Relaxed structures from a DFT study of Ta(NH2)Br5 adsorbed on N-terminated ε-TaN(10-11)

They can include metastable forms and reference structures, such as a clean host or a free molecule. Learned potentials proposed many of the starting structures, and made any amorphous part.

A slab (Br5H2N49Ta49), relaxed in rev-vdW-DF2 with the first 56 atoms held:
105
Lattice="10.7408 0 0 0 10.4199 0 0 0 27.5" pbc="T T F"
N 3.712 1.023 6
N 9.083 3.628 6
N 3.712 6.233 6
N 9.083 8.838 6
Ta 5.541 0 6.553
Ta 0.17 2.605 6.553
Ta 5.541 5.21 6.553
Ta 0.17 7.815 6.553
Ta 2.224 0 6.961
N 7.594 0.559 6.961
Ta 7.594 2.605 6.961
N 2.224 3.164 6.961
Ta 2.224 5.21 6.961
N 7.594 5.769 6.961
Ta 7.594 7.815 6.961
N 2.224 8.374 6.961
Ta 9.648 0 7.369
Ta 4.277 2.605 7.369
Ta 9.648 5.21 7.369
Ta 4.277 7.815 7.369
N 0.735 1.023 7.922
N 6.106 3.628 7.922
N 0.735 6.233 7.922
N 6.106 8.838 7.922
N 5.292 1.023 8.447
N 10.662 3.628 8.447
N 5.292 6.233 8.447
N 10.662 8.838 8.447
Ta 7.12 0 9
Ta 1.75 2.605 9
Ta 7.12 5.21 9
Ta 1.75 7.815 9
Ta 3.803 0 9.408
N 9.174 0.559 9.408
Ta 9.174 2.605 9.408
N 3.803 3.164 9.408
Ta 3.803 5.21 9.408
N 9.174 5.769 9.408
Ta 9.174 7.815 9.408
N 3.803 8.374 9.408
Ta 0.486 0 9.816
Ta 5.857 2.605 9.816
Ta 0.486 5.21 9.816
Ta 5.857 7.815 9.816
N 2.315 1.023 10.369
N 7.685 3.628 10.369
N 2.315 6.233 10.369
N 7.685 8.838 10.369
N 6.872 1.023 10.894
N 1.501 3.628 10.894
N 6.872 6.233 10.894
N 1.501 8.838 10.894
Ta 8.7 0 11.447
Ta 3.33 2.605 11.447
Ta 8.7 5.21 11.447
Ta 3.33 7.815 11.447
N 0.009 0.544 11.835
Ta 0.027 2.589 11.848
N 5.391 3.162 11.847
Ta 5.392 5.207 11.853
N 0.012 5.764 11.862
Ta 0.005 7.806 11.853
N 5.382 8.372 11.856
Ta 5.4 10.411 11.856
Ta 2.061 0.002 12.264
Ta 7.45 2.609 12.263
Ta 2.067 5.204 12.255
Ta 7.428 7.796 12.296
N 3.902 1.013 12.786
N 9.288 3.627 12.787
N 3.896 6.249 12.781
N 9.236 8.824 12.791
N 8.45 0.99 13.345
N 3.09 3.596 13.358
N 8.431 6.175 13.405
N 3.007 8.811 13.377
Ta 5.001 2.567 13.904
Ta 10.362 5.127 13.942
Ta 4.896 7.822 13.896
Ta 10.346 10.361 13.884
N 1.615 5.775 14.245
Ta 6.907 0.038 14.305
N 1.624 0.571 14.316
Ta 1.532 2.573 14.282
N 7.011 3.141 14.265
Ta 6.902 5.169 14.333
Ta 1.457 7.789 14.265
N 6.914 8.417 14.376
Ta 3.68 0.05 14.615
Ta 3.667 5.231 14.637
Ta 9.059 2.587 14.659
Ta 8.988 7.815 14.726
N 0.005 8.819 15.12
N 5.356 0.995 15.156
N 10.737 3.475 15.151
N 5.298 6.238 15.231
N 4.593 8.836 15.971
Ta 6.572 7.412 16.256
Br 10.114 6.19 16.444
Br 8.33 1.101 16.633
Br 2.95 3.78 16.646
H 3.918 8.343 16.568
H 5.101 9.514 16.562
Br 7.068 4.973 17.137
Br 6.895 8.463 18.496

A slab (Br5H2N49Ta49, net moment 1 μB), relaxed in rev-vdW-DF2 with the first 56 atoms held:
105
Lattice="10.7408 0 0 0 10.4199 0 0 0 27.5" pbc="T T F"
N 3.712 1.023 6
N 9.083 3.628 6
N 3.712 6.233 6
N 9.083 8.838 6
Ta 5.541 0 6.553
Ta 0.17 2.605 6.553
Ta 5.541 5.21 6.553
Ta 0.17 7.815 6.553
Ta 2.224 0 6.961
N 7.594 0.559 6.961
Ta 7.594 2.605 6.961
N 2.224 3.164 6.961
Ta 2.224 5.21 6.961
N 7.594 5.769 6.961
Ta 7.594 7.815 6.961
N 2.224 8.374 6.961
Ta 9.648 0 7.369
Ta 4.277 2.605 7.369
Ta 9.648 5.21 7.369
Ta 4.277 7.815 7.369
N 0.735 1.023 7.922
N 6.106 3.628 7.922
N 0.735 6.233 7.922
N 6.106 8.838 7.922
N 5.292 1.023 8.447
N 10.662 3.628 8.447
N 5.292 6.233 8.447
N 10.662 8.838 8.447
Ta 7.12 0 9
Ta 1.75 2.605 9
Ta 7.12 5.21 9
Ta 1.75 7.815 9
Ta 3.803 0 9.408
N 9.174 0.559 9.408
Ta 9.174 2.605 9.408
N 3.803 3.164 9.408
Ta 3.803 5.21 9.408
N 9.174 5.769 9.408
Ta 9.174 7.815 9.408
N 3.803 8.374 9.408
Ta 0.486 0 9.816
Ta 5.857 2.605 9.816
Ta 0.486 5.21 9.816
Ta 5.857 7.815 9.816
N 2.315 1.023 10.369
N 7.685 3.628 10.369
N 2.315 6.233 10.369
N 7.685 8.838 10.369
N 6.872 1.023 10.894
N 1.501 3.628 10.894
N 6.872 6.233 10.894
N 1.501 8.838 10.894
Ta 8.7 0 11.447
Ta 3.33 2.605 11.447
Ta 8.7 5.21 11.447
Ta 3.33 7.815 11.447
N 0.013 5.76 11.844
Ta 5.391 10.406 11.842
N 0.006 0.549 11.855
Ta 0.016 2.59 11.854
N 5.377 3.161 11.859
Ta 5.39 5.201 11.852
Ta 0.015 7.805 11.852
N 5.388 8.364 11.853
Ta 7.435 2.607 12.274
Ta 2.066 5.206 12.273
Ta 7.442 7.814 12.266
Ta 2.06 10.413 12.26
N 3.908 1.015 12.796
N 9.267 3.625 12.799
N 3.894 6.231 12.785
N 9.27 8.846 12.79
N 3.043 8.817 13.306
N 8.416 1.005 13.357
N 3.051 3.587 13.422
N 8.435 6.197 13.364
Ta 4.989 2.564 13.924
Ta 10.366 5.184 13.888
Ta 4.962 7.812 13.922
Ta 10.338 10.415 13.935
Ta 1.462 2.565 14.248
N 1.625 0.56 14.319
N 6.968 3.215 14.272
Ta 6.87 5.219 14.296
N 1.612 5.809 14.321
Ta 1.511 7.821 14.263
N 6.984 8.397 14.284
Ta 6.877 10.383 14.255
Ta 3.673 5.309 14.631
Ta 9.082 7.842 14.638
Ta 3.724 10.403 14.586
Ta 9.071 2.615 14.673
N 5.377 0.901 15.142
N 0.003 3.582 15.14
N 5.359 6.212 15.141
N 0.007 8.77 15.16
Br 4.324 3.536 16.565
Br 8.451 6.208 16.64
Br 8.12 2.377 17.149
Ta 6.58 4.314 18.234
Br 5.322 6.4 18.531
H 4.84 2.457 19.102
N 5.642 3.038 19.355
Br 8.329 4.708 19.922
H 5.915 2.87 20.326

A slab (Br5H2N49Ta49), relaxed in rev-vdW-DF2 with the first 56 atoms held:
105
Lattice="10.7408 0 0 0 10.4199 0 0 0 27.5" pbc="T T F"
N 3.712 1.023 6
N 9.083 3.628 6
N 3.712 6.233 6
N 9.083 8.838 6
Ta 5.541 0 6.553
Ta 0.17 2.605 6.553
Ta 5.541 5.21 6.553
Ta 0.17 7.815 6.553
Ta 2.224 0 6.961
N 7.594 0.559 6.961
Ta 7.594 2.605 6.961
N 2.224 3.164 6.961
Ta 2.224 5.21 6.961
N 7.594 5.769 6.961
Ta 7.594 7.815 6.961
N 2.224 8.374 6.961
Ta 9.648 0 7.369
Ta 4.277 2.605 7.369
Ta 9.648 5.21 7.369
Ta 4.277 7.815 7.369
N 0.735 1.023 7.922
N 6.106 3.628 7.922
N 0.735 6.233 7.922
N 6.106 8.838 7.922
N 5.292 1.023 8.447
N 10.662 3.628 8.447
N 5.292 6.233 8.447
N 10.662 8.838 8.447
Ta 7.12 0 9
Ta 1.75 2.605 9
Ta 7.12 5.21 9
Ta 1.75 7.815 9
Ta 3.803 0 9.408
N 9.174 0.559 9.408
Ta 9.174 2.605 9.408
N 3.803 3.164 9.408
Ta 3.803 5.21 9.408
N 9.174 5.769 9.408
Ta 9.174 7.815 9.408
N 3.803 8.374 9.408
Ta 0.486 0 9.816
Ta 5.857 2.605 9.816
Ta 0.486 5.21 9.816
Ta 5.857 7.815 9.816
N 2.315 1.023 10.369
N 7.685 3.628 10.369
N 2.315 6.233 10.369
N 7.685 8.838 10.369
N 6.872 1.023 10.894
N 1.501 3.628 10.894
N 6.872 6.233 10.894
N 1.501 8.838 10.894
Ta 8.7 0 11.447
Ta 3.33 2.605 11.447
Ta 8.7 5.21 11.447
Ta 3.33 7.815 11.447
N 0.02 0.569 11.829
N 5.386 3.158 11.847
Ta 5.386 5.203 11.842
Ta 5.394 10.409 11.847
Ta 0.019 2.604 11.864
N 0.018 5.767 11.873
Ta 0.016 7.81 11.868
N 5.379 8.364 11.85
Ta 7.44 2.61 12.273
Ta 2.068 5.205 12.271
Ta 7.435 7.814 12.266
Ta 2.068 10.413 12.252
N 3.903 1.024 12.769
N 9.263 3.627 12.82
N 3.896 6.231 12.779
N 9.265 8.843 12.819
N 8.414 0.991 13.35
N 3.061 3.587 13.357
N 8.421 6.216 13.356
N 3.053 8.79 13.362
Ta 10.334 0.007 13.874
Ta 4.99 2.569 13.9
Ta 4.956 7.764 13.9
Ta 10.349 5.199 13.953
Ta 6.867 5.196 14.248
N 1.619 0.582 14.256
Ta 1.514 2.579 14.314
N 6.981 3.203 14.283
N 1.604 5.814 14.287
Ta 1.506 7.8 14.308
N 6.944 8.395 14.265
Ta 6.885 10.392 14.308
Ta 3.678 0.047 14.617
Ta 3.712 5.194 14.642
Ta 9.082 2.57 14.654
Ta 9.017 7.848 14.663
N 5.332 0.959 15.149
N 5.376 6.151 15.146
N 10.713 3.555 15.173
N 0.027 8.852 15.293
Br 3.358 8.628 16.461
Br 2.908 3.778 16.66
Ta 10.008 10.036 16.741
Br 7.968 1.349 16.786
H 0.369 2.111 16.959
Br 8.223 8.053 17.18
N 0.429 1.141 17.282
H 0.999 1.088 18.128
Br 0.504 8.826 18.593

A slab (Br5H2N49Ta49, net moment 0.2 μB), relaxed in rev-vdW-DF2 with the first 56 atoms held:
105
Lattice="10.7408 0 0 0 10.4199 0 0 0 27.5" pbc="T T F"
N 3.712 1.023 6
N 9.083 3.628 6
N 3.712 6.233 6
N 9.083 8.838 6
Ta 5.541 0 6.553
Ta 0.17 2.605 6.553
Ta 5.541 5.21 6.553
Ta 0.17 7.815 6.553
Ta 2.224 0 6.961
N 7.594 0.559 6.961
Ta 7.594 2.605 6.961
N 2.224 3.164 6.961
Ta 2.224 5.21 6.961
N 7.594 5.769 6.961
Ta 7.594 7.815 6.961
N 2.224 8.374 6.961
Ta 9.648 0 7.369
Ta 4.277 2.605 7.369
Ta 9.648 5.21 7.369
Ta 4.277 7.815 7.369
N 0.735 1.023 7.922
N 6.106 3.628 7.922
N 0.735 6.233 7.922
N 6.106 8.838 7.922
N 5.292 1.023 8.447
N 10.662 3.628 8.447
N 5.292 6.233 8.447
N 10.662 8.838 8.447
Ta 7.12 0 9
Ta 1.75 2.605 9
Ta 7.12 5.21 9
Ta 1.75 7.815 9
Ta 3.803 0 9.408
N 9.174 0.559 9.408
Ta 9.174 2.605 9.408
N 3.803 3.164 9.408
Ta 3.803 5.21 9.408
N 9.174 5.769 9.408
Ta 9.174 7.815 9.408
N 3.803 8.374 9.408
Ta 0.486 0 9.816
Ta 5.857 2.605 9.816
Ta 0.486 5.21 9.816
Ta 5.857 7.815 9.816
N 2.315 1.023 10.369
N 7.685 3.628 10.369
N 2.315 6.233 10.369
N 7.685 8.838 10.369
N 6.872 1.023 10.894
N 1.501 3.628 10.894
N 6.872 6.233 10.894
N 1.501 8.838 10.894
Ta 8.7 0 11.447
Ta 3.33 2.605 11.447
Ta 8.7 5.21 11.447
Ta 3.33 7.815 11.447
Ta 0.018 2.596 11.847
Ta 5.387 5.194 11.845
N 5.38 8.37 11.842
N 0.016 0.553 11.86
N 5.378 3.156 11.854
N 0.017 5.768 11.858
Ta 0.021 7.808 11.851
Ta 5.381 10.415 11.854
Ta 7.435 2.599 12.263
Ta 2.079 5.209 12.272
Ta 7.439 7.813 12.259
Ta 2.072 10.418 12.274
N 3.895 1.033 12.799
N 9.271 3.628 12.795
N 3.905 6.23 12.793
N 9.27 8.834 12.792
N 8.412 0.998 13.332
N 8.419 6.208 13.329
N 3.046 3.608 13.37
N 3.057 8.798 13.369
Ta 10.347 0.028 13.936
Ta 4.978 2.607 13.928
Ta 10.357 5.237 13.934
Ta 5.006 7.815 13.894
Ta 6.869 5.19 14.241
N 1.606 0.613 14.285
Ta 1.475 2.604 14.256
N 6.997 3.178 14.318
N 1.615 5.828 14.272
Ta 1.467 7.816 14.307
N 7.011 8.408 14.306
Ta 6.856 10.415 14.26
Ta 9.095 2.636 14.594
Ta 9.089 7.843 14.594
Ta 3.733 10.404 14.648
Ta 3.72 5.239 14.684
N 5.406 6.19 15.104
N 5.373 0.97 15.156
N 10.731 3.59 15.153
N 10.678 8.822 15.161
Br 2.66 9.13 16.72
Br 3.069 5.286 17.228
Br 5.86 7.865 17.747
Ta 3.733 7.443 18.917
Br 1.31 7.439 19.469
N 3.92 9.122 19.89
H 4.755 9.707 19.87
H 3.18 9.553 20.446
Br 4.53 5.807 20.541

A slab (Br5H2N49Ta49, net moment 0.5 μB), relaxed in rev-vdW-DF2 with the first 56 atoms held:
105
Lattice="10.7408 0 0 0 10.4199 0 0 0 27.5" pbc="T T F"
N 3.712 1.023 6
N 9.083 3.628 6
N 3.712 6.233 6
N 9.083 8.838 6
Ta 5.541 0 6.553
Ta 0.17 2.605 6.553
Ta 5.541 5.21 6.553
Ta 0.17 7.815 6.553
Ta 2.224 0 6.961
N 7.594 0.559 6.961
Ta 7.594 2.605 6.961
N 2.224 3.164 6.961
Ta 2.224 5.21 6.961
N 7.594 5.769 6.961
Ta 7.594 7.815 6.961
N 2.224 8.374 6.961
Ta 9.648 0 7.369
Ta 4.277 2.605 7.369
Ta 9.648 5.21 7.369
Ta 4.277 7.815 7.369
N 0.735 1.023 7.922
N 6.106 3.628 7.922
N 0.735 6.233 7.922
N 6.106 8.838 7.922
N 5.292 1.023 8.447
N 10.662 3.628 8.447
N 5.292 6.233 8.447
N 10.662 8.838 8.447
Ta 7.12 0 9
Ta 1.75 2.605 9
Ta 7.12 5.21 9
Ta 1.75 7.815 9
Ta 3.803 0 9.408
N 9.174 0.559 9.408
Ta 9.174 2.605 9.408
N 3.803 3.164 9.408
Ta 3.803 5.21 9.408
N 9.174 5.769 9.408
Ta 9.174 7.815 9.408
N 3.803 8.374 9.408
Ta 0.486 0 9.816
Ta 5.857 2.605 9.816
Ta 0.486 5.21 9.816
Ta 5.857 7.815 9.816
N 2.315 1.023 10.369
N 7.685 3.628 10.369
N 2.315 6.233 10.369
N 7.685 8.838 10.369
N 6.872 1.023 10.894
N 1.501 3.628 10.894
N 6.872 6.233 10.894
N 1.501 8.838 10.894
Ta 8.7 0 11.447
Ta 3.33 2.605 11.447
Ta 8.7 5.21 11.447
Ta 3.33 7.815 11.447
N 0.006 0.551 11.846
Ta 0.014 2.593 11.847
N 0.008 5.764 11.845
N 5.39 3.162 11.861
Ta 5.395 5.203 11.854
Ta 0.011 7.806 11.853
N 5.386 8.371 11.858
Ta 5.39 10.414 11.85
Ta 7.449 2.604 12.274
Ta 2.066 5.207 12.259
Ta 7.441 7.812 12.276
Ta 2.065 10.415 12.261
N 3.898 1.024 12.797
N 9.27 3.633 12.785
N 3.899 6.229 12.791
N 9.265 8.842 12.794
N 3.051 3.608 13.328
N 3.042 8.812 13.332
N 8.424 0.988 13.383
N 8.42 6.188 13.37
Ta 4.991 2.633 13.936
Ta 10.365 5.204 13.901
Ta 4.979 7.843 13.936
Ta 10.364 10.408 13.905
Ta 1.5 2.591 14.241
Ta 6.83 0.002 14.266
N 1.627 0.577 14.316
N 6.988 3.212 14.276
Ta 6.847 5.206 14.336
N 1.635 5.798 14.311
Ta 1.489 7.805 14.259
N 6.978 8.436 14.282
Ta 3.718 0.033 14.592
Ta 3.715 5.247 14.589
Ta 9.11 7.796 14.644
Ta 9.098 2.615 14.678
N 0.031 3.578 15.115
N 5.34 0.988 15.157
N 5.309 6.227 15.152
N 0.003 8.788 15.153
Br 8.019 6.611 16.749
Br 8.557 1.681 17.02
Br 5.859 3.878 17.544
Br 10.569 4.505 18.239
Ta 8.139 4.218 18.528
H 7.642 6.638 19.54
N 7.728 5.649 19.782
Br 8.066 2.634 20.394
H 7.56 5.506 20.779
